Relaxed structures from a DFT study of Ti on Si's site at the Si core of the basal 30° Shockley partial in SiC (P63mc)

They can include metastable forms and reference structures, such as a clean host or a free molecule. Learned potentials proposed many of the starting structures, and made any amorphous part.

The defect in the dipole's cell (C448Si447Ti, charge +2), relaxed in r2SCAN:
896
Lattice="19.1785 -20.1684 -0.681 18.2296 20.1684 0.7312 0 0 12.3107" pbc="T T T"
C 20.705 -0.313 0.026
Si 11.87 0.266 0.049
Si 17.146 0.312 0.039
Si 20.807 -2.203 0.141
C 15.399 -0.329 0.092
C 17.272 -17.956 0.183
Si 20.838 -17.332 0.191
C 20.888 -15.442 0.245
C 20.893 -5.354 0.244
Si 19.099 -4.73 0.232
C 19.047 -2.834 0.164
C 24.404 -2.803 0.197
Si 15.49 -2.218 0.196
Si 26.172 -2.15 0.192
C 15.554 -15.432 0.28
Si 19.117 -14.807 0.256
C 19.141 -12.913 0.288
C 24.502 -12.927 0.311
Si 15.588 -12.283 0.323
Si 20.926 -12.29 0.289
C 15.593 -10.402 0.324
C 20.931 -10.398 0.301
Si 17.37 -9.77 0.301
Si 22.712 -9.767 0.322
C 17.361 -7.878 0.284
C 22.703 -7.863 0.316
Si 15.582 -7.259 0.299
Si 20.915 -7.247 0.284
C 15.562 -5.375 0.273
Si 13.781 -4.754 0.313
Si 24.46 -4.705 0.28
C 13.743 -2.862 0.278
Si 10.251 -2.317 0.338
C 13.806 -12.9 0.363
C 10.258 -10.39 0.429
C 26.288 -10.404 0.381
Si 12.038 -9.77 0.376
Si 28.071 -9.772 0.446
C 12.034 -7.891 0.357
Si 10.254 -7.283 0.418
Si 26.278 -7.224 0.39
C 10.25 -5.413 0.422
C 26.268 -5.31 0.358
C 28.065 -7.852 0.471
Si 8.48 -4.783 0.496
C 8.488 -2.906 0.535
C 31.683 -5.353 0.59
Si 29.915 -4.703 0.553
Si 5.001 -2.221 0.648
Si 8.668 0.248 0.591
C 3.221 -2.844 0.663
C 30.032 -2.822 0.692
Si 31.796 -2.191 0.702
C 5.074 -0.327 0.746
C 31.889 -0.29 0.827
Si 3.327 0.313 0.773
Si 35.428 0.324 0.826
Si 30.165 0.372 0.904
C 3.426 2.203 0.87
Si 7.052 2.787 0.936
C 8.849 2.115 0.989
C 30.212 2.261 1.028
Si 33.75 2.851 0.953
C 7.091 4.685 0.994
Si 5.305 5.337 0.961
Si 7.113 7.857 1.038
Si 28.491 2.986 1.147
Si 10.699 5.296 1.121
Si 32.025 5.385 1.067
C 10.691 7.212 1.122
C 28.491 4.832 1.167
Si 26.71 5.431 1.248
C 26.709 7.301 1.237
Si 12.473 7.852 1.204
Si 28.488 7.911 1.175
C 12.465 9.756 1.213
Si 24.926 10.403 1.231
C 24.93 12.281 1.225
Si 12.477 12.918 1.244
C 25 2.255 1.335
C 12.499 4.684 1.259
C 23.183 4.755 1.332
Si 16.077 5.35 1.331
C 16.054 7.247 1.285
C 21.385 7.266 1.314
Si 17.828 7.877 1.307
Si 23.152 7.902 1.29
C 17.819 9.766 1.293
C 23.15 9.778 1.269
Si 14.25 10.388 1.26
Si 19.597 10.401 1.294
C 14.256 12.291 1.279
C 19.605 12.293 1.3
Si 17.83 12.915 1.307
Si 23.16 12.911 1.271
C 17.856 14.805 1.336
C 23.175 14.792 1.3
Si 16.087 15.437 1.333
Si 21.412 15.432 1.335
C 14.343 2.19 1.426
C 19.709 2.216 1.44
Si 12.525 2.786 1.356
Si 17.916 2.839 1.435
Si 23.217 2.872 1.387
C 17.867 4.727 1.364
Si 21.4 5.377 1.35
C 16.138 17.336 1.392
Si 17.93 17.964 1.41
Si 25.067 0.362 1.469
C 18.004 19.86 1.487
C 18.063 -0.321 1.586
C 23.347 -0.297 1.553
Si 14.453 0.299 1.605
Si 19.806 0.322 1.55
C 19.932 -17.959 1.715
Si 18.173 -17.327 1.733
C 16.393 -2.846 1.736
C 21.722 -2.823 1.703
Si 18.147 -2.21 1.692
Si 23.485 -2.187 1.701
C 12.665 -0.351 1.697
C 18.216 -15.439 1.789
Si 16.452 -14.801 1.82
Si 21.795 -14.816 1.794
C 21.819 -12.917 1.826
Si 18.254 -12.288 1.832
Si 23.607 -12.297 1.848
C 18.259 -10.401 1.839
Si 20.038 -9.769 1.837
C 14.694 -7.88 1.847
C 20.029 -7.872 1.824
Si 18.246 -7.253 1.817
C 18.224 -5.364 1.782
C 23.576 -5.338 1.82
Si 16.439 -4.739 1.795
Si 21.774 -4.722 1.778
C 27.219 -2.719 1.797
Si 12.828 -2.233 1.809
C 16.471 -12.912 1.853
Si 12.927 -12.268 1.915
C 12.928 -10.396 1.907
C 23.609 -10.398 1.866
Si 14.704 -9.768 1.867
Si 25.392 -9.767 1.911
C 25.384 -7.853 1.918
Si 12.913 -7.264 1.884
Si 23.593 -7.237 1.86
C 12.894 -5.379 1.868
Si 11.114 -4.756 1.944
Si 27.192 -4.668 1.893
Si 9.365 -9.771 1.977
C 9.363 -7.899 1.963
Si 7.59 -7.274 2.023
Si 28.966 -7.233 2.028
C 7.599 -5.4 2.046
C 28.976 -5.322 2.044
C 11.068 -2.831 1.951
Si 5.84 -4.748 2.105
Si 7.667 -2.258 2.116
Si 29.078 -2.161 2.144
Si 32.595 -4.724 2.155
C 5.877 -2.856 2.162
C 32.667 -2.824 2.233
Si 2.352 -2.208 2.212
C 7.828 -0.367 2.194
Si 34.456 -2.201 2.266
C 2.42 -0.313 2.29
Si 0.67 0.32 2.311
Si 6.027 0.287 2.275
C 29.288 -0.285 2.435
C 34.533 -0.304 2.356
Si 32.787 0.336 2.387
Si 27.65 0.555 2.37
C 6.126 2.175 2.442
Si 4.346 2.819 2.426
C 32.855 2.224 2.489
C 4.395 4.713 2.484
Si 9.782 2.726 2.619
Si 31.115 2.881 2.558
C 9.793 4.646 2.624
C 31.13 4.76 2.614
Si 8.002 5.308 2.557
C 8.009 7.221 2.582
C 27.627 2.373 2.713
Si 29.378 5.43 2.694
C 29.377 7.299 2.707
Si 9.793 7.847 2.65
C 9.787 9.756 2.676
Si 11.57 10.389 2.743
Si 25.854 2.932 2.834
C 25.83 4.795 2.807
Si 13.396 5.329 2.8
C 13.376 7.232 2.759
C 24.044 7.283 2.826
Si 15.155 7.866 2.811
Si 25.816 7.91 2.782
C 15.145 9.759 2.806
C 20.487 9.771 2.832
C 25.816 9.778 2.762
Si 16.927 10.394 2.829
Si 22.262 10.405 2.812
C 11.57 12.301 2.767
C 16.934 12.291 2.841
C 22.269 12.291 2.812
Si 15.157 12.913 2.828
Si 20.497 12.916 2.839
C 11.609 2.136 2.898
C 22.361 2.231 2.947
C 15.193 4.714 2.87
C 20.529 4.737 2.901
Si 18.743 5.363 2.895
Si 24.051 5.404 2.853
C 18.723 7.256 2.853
Si 20.492 7.888 2.85
C 15.185 14.807 2.858
C 20.519 14.802 2.869
Si 18.753 15.436 2.885
C 18.797 17.331 2.941
C 26.076 -0.246 3.038
C 17.04 2.207 2.982
Si 15.239 2.825 2.954
Si 20.573 2.851 2.964
C 15.406 -0.334 3.137
C 20.712 -0.311 3.113
Si 17.15 0.312 3.097
Si 22.452 0.341 3.068
C 19.05 -2.833 3.245
Si 20.81 -2.201 3.222
C 17.274 -17.956 3.264
Si 20.84 -17.333 3.267
C 20.889 -15.442 3.322
Si 19.117 -14.808 3.333
C 15.562 -5.375 3.348
C 20.893 -5.354 3.323
Si 19.1 -4.73 3.311
C 13.743 -2.866 3.335
C 24.452 -2.788 3.262
Si 15.49 -2.222 3.261
Si 26.239 -2.136 3.276
Si 11.793 0.255 3.297
C 15.555 -15.432 3.36
C 13.807 -12.9 3.443
C 19.141 -12.913 3.366
C 24.5 -12.925 3.389
Si 15.589 -12.283 3.4
Si 20.927 -12.291 3.366
C 15.592 -10.402 3.399
C 20.931 -10.399 3.378
Si 17.37 -9.771 3.378
Si 22.712 -9.767 3.399
C 12.033 -7.892 3.434
C 17.361 -7.879 3.361
C 22.703 -7.864 3.394
Si 15.582 -7.26 3.377
Si 20.915 -7.247 3.362
C 26.282 -5.301 3.426
Si 13.782 -4.757 3.385
Si 24.476 -4.698 3.352
C 10.257 -10.39 3.508
C 26.288 -10.406 3.459
Si 12.038 -9.771 3.453
Si 28.071 -9.774 3.524
C 28.066 -7.858 3.548
Si 10.253 -7.284 3.487
Si 26.283 -7.221 3.463
C 10.248 -5.415 3.493
Si 8.477 -4.789 3.585
Si 29.899 -4.711 3.614
C 8.475 -2.917 3.646
Si 10.23 -2.315 3.598
C 31.676 -5.349 3.667
C 3.223 -2.844 3.735
C 29.947 -2.808 3.689
Si 5.003 -2.221 3.718
Si 31.769 -2.194 3.765
C 5.084 -0.326 3.79
Si 3.332 0.312 3.831
Si 8.595 0.263 3.84
C 31.884 -0.295 3.915
Si 35.431 0.323 3.911
C 3.429 2.202 3.945
Si 30.16 0.365 3.953
Si 7.038 2.802 4.021
Si 33.752 2.851 4.033
Si 5.301 5.341 4.04
C 8.814 2.139 4.085
C 30.223 2.246 4.102
C 7.083 4.695 4.073
Si 32.027 5.385 4.146
Si 7.112 7.856 4.115
C 10.22 -0.506 4.16
Si 28.509 2.951 4.211
Si 10.701 5.296 4.195
C 10.692 7.212 4.198
C 12.505 4.689 4.33
C 28.489 4.806 4.251
Si 26.712 5.423 4.324
C 26.711 7.294 4.315
Si 12.474 7.851 4.282
Si 28.488 7.911 4.255
C 12.466 9.754 4.291
C 23.151 9.777 4.347
Si 14.25 10.388 4.338
Si 24.927 10.403 4.308
C 24.93 12.282 4.301
Si 12.475 12.919 4.32
Si 23.16 12.911 4.346
C 25.006 2.269 4.406
Si 12.537 2.796 4.427
C 17.866 4.726 4.442
C 23.185 4.756 4.409
Si 16.075 5.349 4.409
Si 21.401 5.378 4.427
C 16.053 7.246 4.363
C 21.386 7.266 4.392
Si 17.827 7.877 4.384
Si 23.153 7.901 4.366
C 17.819 9.766 4.371
Si 19.597 10.4 4.372
C 14.255 12.291 4.356
C 19.605 12.293 4.378
Si 17.83 12.915 4.385
C 17.856 14.805 4.415
C 23.176 14.793 4.373
Si 16.089 15.437 4.413
Si 21.413 15.432 4.411
Si 25.114 0.394 4.521
C 14.359 2.192 4.498
C 19.706 2.216 4.517
Si 17.913 2.837 4.512
Si 23.217 2.876 4.461
C 16.144 17.334 4.478
Si 17.933 17.963 4.494
C 23.394 -0.292 4.627
Si 19.798 0.323 4.628
C 18.006 19.859 4.571
C 18.047 -0.319 4.664
Si 14.537 0.298 4.667
C 19.936 -17.96 4.793
Si 18.175 -17.327 4.812
C 16.382 -2.842 4.814
C 21.74 -2.818 4.775
Si 18.139 -2.209 4.768
Si 23.511 -2.187 4.769
C 12.849 -0.366 4.753
C 18.218 -15.439 4.867
Si 16.453 -14.801 4.899
Si 21.792 -14.812 4.872
C 16.471 -12.911 4.931
C 21.817 -12.914 4.903
Si 18.254 -12.288 4.91
Si 23.607 -12.297 4.926
C 18.259 -10.401 4.916
C 23.609 -10.398 4.944
Si 14.708 -9.775 4.944
Si 20.038 -9.769 4.914
C 14.705 -7.893 4.925
C 20.027 -7.872 4.901
Si 18.243 -7.253 4.894
Si 23.595 -7.237 4.934
C 12.928 -5.418 4.946
C 18.22 -5.364 4.859
C 23.582 -5.334 4.891
Si 16.433 -4.737 4.872
Si 21.78 -4.72 4.852
C 27.199 -2.734 4.894
Si 12.873 -2.26 4.883
Si 12.926 -12.271 4.993
C 12.927 -10.397 4.985
Si 25.393 -9.767 4.987
C 9.366 -7.891 5.042
C 25.386 -7.851 4.991
Si 12.93 -7.284 4.962
Si 11.154 -4.836 5.019
Si 27.187 -4.676 4.974
C 11.168 -3.008 5.021
Si 9.366 -9.767 5.055
Si 7.589 -7.275 5.103
Si 28.965 -7.236 5.105
C 7.591 -5.405 5.126
C 28.972 -5.324 5.118
Si 5.83 -4.755 5.183
Si 32.587 -4.727 5.23
C 5.845 -2.869 5.242
Si 7.604 -2.25 5.198
Si 29.028 -2.184 5.191
C 32.638 -2.827 5.3
Si 2.361 -2.208 5.291
Si 34.443 -2.203 5.339
C 7.616 -0.357 5.295
C 2.44 -0.313 5.367
C 29.181 -0.276 5.438
C 34.526 -0.307 5.437
Si 0.681 0.318 5.389
Si 5.931 0.303 5.367
Si 32.782 0.333 5.461
C 6.102 2.189 5.523
Si 4.336 2.831 5.507
C 32.855 2.221 5.569
Si 31.118 2.876 5.632
C 4.389 4.72 5.562
Si 8.004 5.308 5.634
Si 27.62 0.541 5.748
Si 9.801 2.74 5.686
C 9.798 4.653 5.701
C 31.129 4.753 5.692
C 8.009 7.221 5.66
Si 9.794 7.845 5.728
C 27.603 2.336 5.78
Si 29.376 5.42 5.77
C 13.375 7.229 5.838
C 29.376 7.29 5.785
C 9.788 9.754 5.753
C 25.817 9.779 5.839
Si 11.57 10.388 5.82
C 11.57 12.3 5.845
C 10.246 -0.515 5.9
Si 25.828 2.937 5.919
C 25.828 4.792 5.886
Si 13.393 5.325 5.881
Si 24.048 5.405 5.931
C 18.723 7.256 5.93
C 24.045 7.283 5.904
Si 15.154 7.865 5.889
Si 20.493 7.888 5.927
Si 25.818 7.909 5.859
C 15.144 9.759 5.883
C 20.487 9.772 5.909
Si 16.926 10.394 5.907
Si 22.262 10.406 5.89
C 16.933 12.291 5.919
C 22.27 12.292 5.89
Si 15.155 12.913 5.905
Si 20.498 12.916 5.917
C 15.18 14.808 5.935
C 20.521 14.803 5.946
C 11.639 2.155 5.957
C 22.364 2.231 6.02
Si 15.235 2.824 6.035
Si 20.573 2.851 6.04
C 15.191 4.713 5.951
C 20.53 4.737 5.978
Si 18.744 5.363 5.972
Si 18.755 15.436 5.963
C 18.805 17.331 6.021
Si 22.462 0.342 6.139
C 17.037 2.207 6.064
C 15.397 -0.329 6.247
C 20.719 -0.31 6.18
C 26.063 -0.264 6.16
Si 11.869 0.266 6.204
Si 17.145 0.313 6.193
C 17.273 -17.956 6.342
Si 20.839 -17.332 6.347
C 19.051 -2.833 6.315
C 24.443 -2.794 6.343
Si 20.812 -2.201 6.291
C 15.555 -15.433 6.438
C 20.889 -15.442 6.401
Si 19.118 -14.807 6.412
C 19.141 -12.913 6.444
Si 20.927 -12.291 6.444
C 17.361 -7.879 6.44
Si 20.915 -7.247 6.437
C 15.561 -5.375 6.428
C 20.894 -5.354 6.396
Si 19.101 -4.729 6.385
Si 24.47 -4.705 6.43
C 13.742 -2.862 6.433
Si 15.489 -2.218 6.351
Si 26.227 -2.172 6.374
C 13.807 -12.902 6.52
C 24.502 -12.928 6.466
Si 15.589 -12.284 6.479
C 15.592 -10.403 6.48
C 20.931 -10.399 6.456
C 26.287 -10.407 6.535
Si 12.037 -9.771 6.532
Si 17.37 -9.771 6.456
Si 22.712 -9.767 6.476
C 12.033 -7.892 6.513
C 22.703 -7.864 6.468
Si 15.581 -7.26 6.454
Si 26.281 -7.227 6.54
C 26.277 -5.309 6.504
Si 13.78 -4.755 6.468
Si 10.25 -2.317 6.493
C 10.257 -10.392 6.585
Si 28.07 -9.776 6.602
C 28.065 -7.861 6.625
Si 10.253 -7.283 6.574
C 10.25 -5.413 6.578
C 31.67 -5.347 6.745
Si 8.48 -4.783 6.651
Si 29.891 -4.71 6.685
C 8.488 -2.906 6.69
C 29.924 -2.796 6.734
Si 8.668 0.248 6.746
C 3.223 -2.844 6.819
Si 5.002 -2.221 6.804
Si 31.75 -2.2 6.836
C 5.075 -0.327 6.902
Si 3.328 0.313 6.93
C 31.846 -0.297 6.977
Si 35.428 0.323 6.986
Si 30.13 0.375 7.033
C 3.427 2.203 7.026
C 8.849 2.115 7.144
Si 7.052 2.787 7.092
Si 33.751 2.851 7.111
C 7.091 4.685 7.149
Si 5.305 5.336 7.117
C 30.21 2.245 7.175
Si 32.026 5.382 7.223
Si 7.112 7.855 7.193
Si 28.5 2.944 7.307
C 28.479 4.793 7.325
Si 10.699 5.295 7.277
C 10.691 7.212 7.277
Si 28.487 7.909 7.331
C 12.499 4.684 7.415
Si 26.705 5.423 7.406
C 16.054 7.247 7.44
C 26.71 7.292 7.393
Si 12.473 7.851 7.36
Si 23.152 7.901 7.445
C 12.465 9.754 7.369
C 17.819 9.766 7.448
C 23.151 9.777 7.424
Si 14.249 10.389 7.415
Si 19.597 10.401 7.449
Si 24.926 10.402 7.386
C 14.253 12.293 7.434
C 24.93 12.281 7.38
Si 12.473 12.919 7.399
Si 23.16 12.911 7.426
C 24.997 2.266 7.49
Si 12.524 2.786 7.511
Si 23.208 2.877 7.542
C 17.867 4.727 7.519
C 23.182 4.756 7.487
Si 16.076 5.351 7.486
Si 21.399 5.379 7.505
C 21.385 7.266 7.469
Si 17.828 7.878 7.462
C 19.605 12.293 7.455
Si 17.83 12.915 7.462
C 17.855 14.805 7.492
C 23.176 14.792 7.456
Si 16.086 15.436 7.489
Si 21.413 15.432 7.491
C 16.138 17.334 7.549
Si 25.084 0.392 7.637
C 14.343 2.19 7.582
C 19.708 2.216 7.593
Si 17.915 2.839 7.589
Si 17.931 17.963 7.567
C 18.003 19.859 7.646
C 18.062 -0.321 7.736
C 23.373 -0.295 7.703
Si 19.805 0.322 7.7
C 21.722 -2.821 7.848
Si 18.147 -2.21 7.844
Si 23.485 -2.191 7.842
Si 14.452 0.299 7.76
C 19.933 -17.959 7.871
Si 18.174 -17.326 7.889
C 18.217 -15.438 7.945
Si 21.795 -14.816 7.949
C 18.224 -5.364 7.936
Si 16.439 -4.739 7.949
Si 21.774 -4.722 7.928
C 16.393 -2.846 7.889
C 12.665 -0.351 7.852
Si 16.453 -14.801 7.976
C 16.472 -12.911 8.008
C 21.819 -12.917 7.981
Si 18.255 -12.288 7.988
Si 23.607 -12.297 8.003
C 18.259 -10.401 7.994
C 23.608 -10.399 8.021
Si 14.703 -9.769 8.022
Si 20.038 -9.769 7.992
C 14.694 -7.881 8.003
C 20.029 -7.872 7.978
Si 12.913 -7.264 8.039
Si 18.246 -7.253 7.971
Si 23.592 -7.24 8.01
C 12.894 -5.379 8.023
C 23.575 -5.34 7.966
C 27.178 -2.747 7.976
Si 12.828 -2.233 7.964
Si 12.926 -12.272 8.068
C 12.926 -10.399 8.062
Si 9.364 -9.771 8.132
Si 25.391 -9.769 8.064
C 9.363 -7.899 8.118
C 25.383 -7.857 8.067
Si 11.114 -4.756 8.1
Si 27.178 -4.687 8.054
C 11.068 -2.831 8.107
Si 7.59 -7.274 8.178
Si 28.964 -7.238 8.181
C 7.599 -5.4 8.201
C 28.967 -5.327 8.191
Si 5.84 -4.748 8.26
Si 32.586 -4.725 8.307
C 5.878 -2.856 8.318
Si 7.667 -2.258 8.272
Si 29.008 -2.193 8.26
C 32.64 -2.823 8.368
Si 2.353 -2.208 8.368
Si 34.442 -2.202 8.411
C 7.828 -0.367 8.35
C 2.421 -0.313 8.445
Si 6.028 0.287 8.431
C 29.148 -0.279 8.517
C 34.513 -0.305 8.508
Si 0.671 0.32 8.466
Si 32.763 0.336 8.537
C 6.127 2.175 8.598
C 32.846 2.221 8.643
Si 4.347 2.82 8.582
C 4.396 4.713 8.64
Si 31.109 2.875 8.717
Si 8.002 5.307 8.713
C 8.009 7.221 8.737
Si 9.782 2.727 8.774
C 9.793 4.646 8.78
C 31.126 4.753 8.766
Si 29.372 5.418 8.85
Si 9.793 7.846 8.806
C 9.787 9.755 8.832
Si 27.595 0.534 8.908
C 27.591 2.331 8.871
C 13.376 7.232 8.915
C 29.374 7.289 8.858
Si 25.816 7.909 8.938
C 25.816 9.777 8.916
Si 11.57 10.388 8.898
C 11.569 12.3 8.923
Si 25.819 2.935 9.009
C 15.193 4.714 9.025
C 25.825 4.792 8.967
Si 13.396 5.329 8.956
Si 24.045 5.405 9.011
C 18.722 7.256 9.008
C 24.044 7.283 8.982
Si 15.155 7.866 8.966
Si 20.492 7.888 9.005
C 15.145 9.76 8.961
C 20.487 9.772 8.987
Si 16.926 10.395 8.984
Si 22.262 10.405 8.967
C 16.933 12.292 8.996
C 22.269 12.291 8.967
Si 15.155 12.913 8.983
Si 20.497 12.916 8.994
C 15.179 14.809 9.012
C 20.519 14.802 9.024
Si 18.753 15.436 9.04
C 11.609 2.136 9.053
C 17.04 2.206 9.137
C 22.357 2.231 9.099
Si 15.239 2.825 9.109
Si 20.57 2.851 9.118
C 20.528 4.737 9.056
Si 18.742 5.363 9.05
C 18.798 17.33 9.096
C 26.025 -0.273 9.228
Si 17.15 0.311 9.25
Si 22.442 0.339 9.22
C 15.406 -0.334 9.291
C 20.704 -0.312 9.256
C 17.271 -17.955 9.417
Si 20.841 -17.332 9.422
C 19.047 -2.834 9.397
C 24.4 -2.8 9.405
Si 15.491 -2.222 9.416
Si 20.806 -2.202 9.371
Si 26.17 -2.181 9.439
C 15.554 -15.432 9.513
C 20.889 -15.442 9.478
Si 19.118 -14.807 9.489
C 19.141 -12.913 9.521
C 24.5 -12.924 9.544
Si 20.927 -12.291 9.521
C 20.931 -10.399 9.533
Si 17.37 -9.771 9.533
C 17.362 -7.879 9.515
C 22.703 -7.864 9.547
Si 15.582 -7.26 9.532
Si 20.915 -7.247 9.516
C 15.563 -5.375 9.502
C 20.893 -5.354 9.475
Si 13.782 -4.757 9.54
Si 19.099 -4.73 9.464
Si 24.458 -4.708 9.505
C 13.743 -2.866 9.49
Si 11.793 0.255 9.453
C 13.807 -12.901 9.596
Si 15.588 -12.284 9.554
C 15.592 -10.402 9.554
C 26.288 -10.404 9.614
Si 12.037 -9.771 9.608
Si 22.713 -9.768 9.554
C 12.033 -7.892 9.59
Si 10.253 -7.284 9.642
Si 26.276 -7.232 9.616
C 10.249 -5.415 9.648
C 26.264 -5.323 9.575
C 10.257 -10.39 9.661
Si 28.071 -9.773 9.681
C 28.065 -7.853 9.706
Si 8.477 -4.789 9.74
Si 29.899 -4.716 9.749
C 29.966 -2.827 9.743
C 31.674 -5.352 9.823
C 8.476 -2.916 9.801
Si 10.23 -2.315 9.754
C 3.223 -2.844 9.89
Si 5.003 -2.221 9.873
Si 31.758 -2.194 9.912
C 5.084 -0.326 9.945
Si 3.332 0.312 9.986
Si 8.595 0.263 9.996
C 31.838 -0.293 10.056
Si 35.425 0.324 10.06
C 3.429 2.202 10.1
Si 30.111 0.376 10.159
C 8.814 2.139 10.24
Si 7.038 2.802 10.177
Si 33.748 2.852 10.187
C 7.083 4.695 10.229
Si 5.301 5.342 10.195
C 10.22 -0.506 10.316
C 30.2 2.253 10.253
Si 32.025 5.383 10.3
Si 7.112 7.857 10.271
Si 28.48 2.948 10.408
C 28.48 4.803 10.4
Si 10.701 5.296 10.351
C 10.692 7.212 10.354
Si 12.474 7.851 10.438
Si 28.486 7.911 10.407
C 12.465 9.755 10.447
C 12.505 4.689 10.486
Si 26.706 5.426 10.486
C 16.053 7.246 10.518
C 21.384 7.267 10.547
C 26.709 7.296 10.47
Si 17.827 7.877 10.54
Si 23.151 7.903 10.523
C 17.819 9.766 10.526
C 23.15 9.778 10.501
Si 14.25 10.388 10.493
Si 19.597 10.401 10.527
Si 24.926 10.404 10.463
C 14.254 12.291 10.512
C 19.605 12.293 10.533
C 24.93 12.282 10.456
Si 12.475 12.917 10.476
Si 17.83 12.915 10.54
Si 23.16 12.911 10.501
C 23.176 14.793 10.528
C 24.987 2.26 10.569
Si 12.538 2.796 10.583
Si 23.208 2.875 10.62
C 17.866 4.726 10.597
C 23.18 4.756 10.565
Si 16.075 5.349 10.564
Si 21.398 5.379 10.583
C 17.855 14.805 10.569
Si 16.086 15.437 10.566
Si 21.413 15.432 10.566
C 16.136 17.335 10.623
Si 17.929 17.964 10.644
Si 25.065 0.374 10.719
C 14.36 2.192 10.654
C 19.706 2.215 10.672
Si 17.913 2.837 10.668
C 18.001 19.86 10.722
C 18.045 -0.32 10.817
C 23.345 -0.295 10.769
Si 14.538 0.298 10.822
Si 19.795 0.321 10.78
C 19.935 -17.96 10.947
C 21.72 -2.824 10.931
Si 18.139 -2.21 10.923
Si 23.481 -2.187 10.924
C 12.85 -0.366 10.909
Si 18.174 -17.327 10.965
C 18.217 -15.439 11.022
Si 21.792 -14.812 11.028
Si 18.244 -7.253 11.049
C 18.221 -5.364 11.015
C 23.575 -5.339 11.049
Si 16.434 -4.737 11.028
Si 21.773 -4.722 11.009
C 16.382 -2.842 10.969
C 27.033 -2.787 11.004
Si 12.874 -2.26 11.038
Si 16.452 -14.801 11.053
C 16.471 -12.91 11.086
C 21.817 -12.914 11.059
Si 12.927 -12.268 11.145
Si 18.254 -12.288 11.065
Si 23.606 -12.297 11.082
C 12.928 -10.395 11.139
C 18.259 -10.401 11.071
C 23.608 -10.398 11.1
Si 14.708 -9.774 11.099
Si 20.038 -9.769 11.07
Si 25.391 -9.767 11.144
C 14.705 -7.893 11.08
C 20.028 -7.872 11.057
C 25.384 -7.853 11.149
Si 12.93 -7.284 11.117
Si 23.593 -7.239 11.09
C 12.928 -5.418 11.101
Si 27.143 -4.683 11.124
Si 9.366 -9.767 11.21
C 9.366 -7.89 11.197
Si 11.154 -4.836 11.174
C 11.169 -3.008 11.176
Si 7.589 -7.275 11.258
Si 28.962 -7.221 11.263
C 7.591 -5.405 11.281
C 28.965 -5.284 11.276
Si 5.83 -4.755 11.338
Si 32.589 -4.726 11.384
C 5.845 -2.869 11.397
C 32.641 -2.823 11.447
Si 7.604 -2.25 11.354
Si 2.359 -2.208 11.445
Ti 28.976 -2.22 11.387
C 7.616 -0.357 11.45
Si 34.444 -2.202 11.488
C 2.439 -0.313 11.52
Si 0.679 0.319 11.542
Si 5.931 0.303 11.522
C 34.521 -0.305 11.58
Si 32.776 0.337 11.614
C 29.175 -0.199 11.682
C 6.102 2.189 11.678
C 32.848 2.224 11.718
Si 4.336 2.832 11.662
C 4.389 4.721 11.718
Si 9.801 2.74 11.842
Si 31.107 2.878 11.796
C 31.127 4.757 11.843
Si 8.004 5.309 11.789
C 8.009 7.222 11.815
C 27.583 2.38 11.945
C 9.798 4.653 11.857
Si 29.376 5.429 11.922
C 29.377 7.298 11.933
Si 9.794 7.846 11.884
C 9.787 9.755 11.909
C 25.819 4.802 12.043
Si 13.393 5.326 12.037
C 13.375 7.23 11.994
Si 15.154 7.865 12.044
Si 25.815 7.912 12.015
C 15.145 9.759 12.039
C 25.817 9.781 11.994
Si 11.568 10.392 11.976
Si 22.262 10.406 12.045
C 11.566 12.307 12.001
C 22.27 12.293 12.045
C 10.246 -0.515 12.056
C 11.64 2.155 12.113
Si 25.828 2.942 12.074
C 15.191 4.713 12.106
C 20.529 4.737 12.134
Si 18.743 5.363 12.128
Si 24.045 5.409 12.088
C 18.722 7.256 12.086
C 24.042 7.287 12.06
Si 20.492 7.888 12.083
C 20.487 9.772 12.065
Si 16.926 10.394 12.062
C 16.933 12.291 12.074
Si 15.156 12.913 12.06
Si 20.498 12.917 12.072
C 15.182 14.808 12.089
C 20.52 14.803 12.101
Si 18.754 15.437 12.117
C 25.944 -0.282 12.24
C 17.038 2.207 12.22
C 22.359 2.23 12.18
Si 15.235 2.824 12.19
Si 20.572 2.851 12.197
C 18.801 17.332 12.173
Si 22.444 0.337 12.295
Si 27.585 0.563 12.309
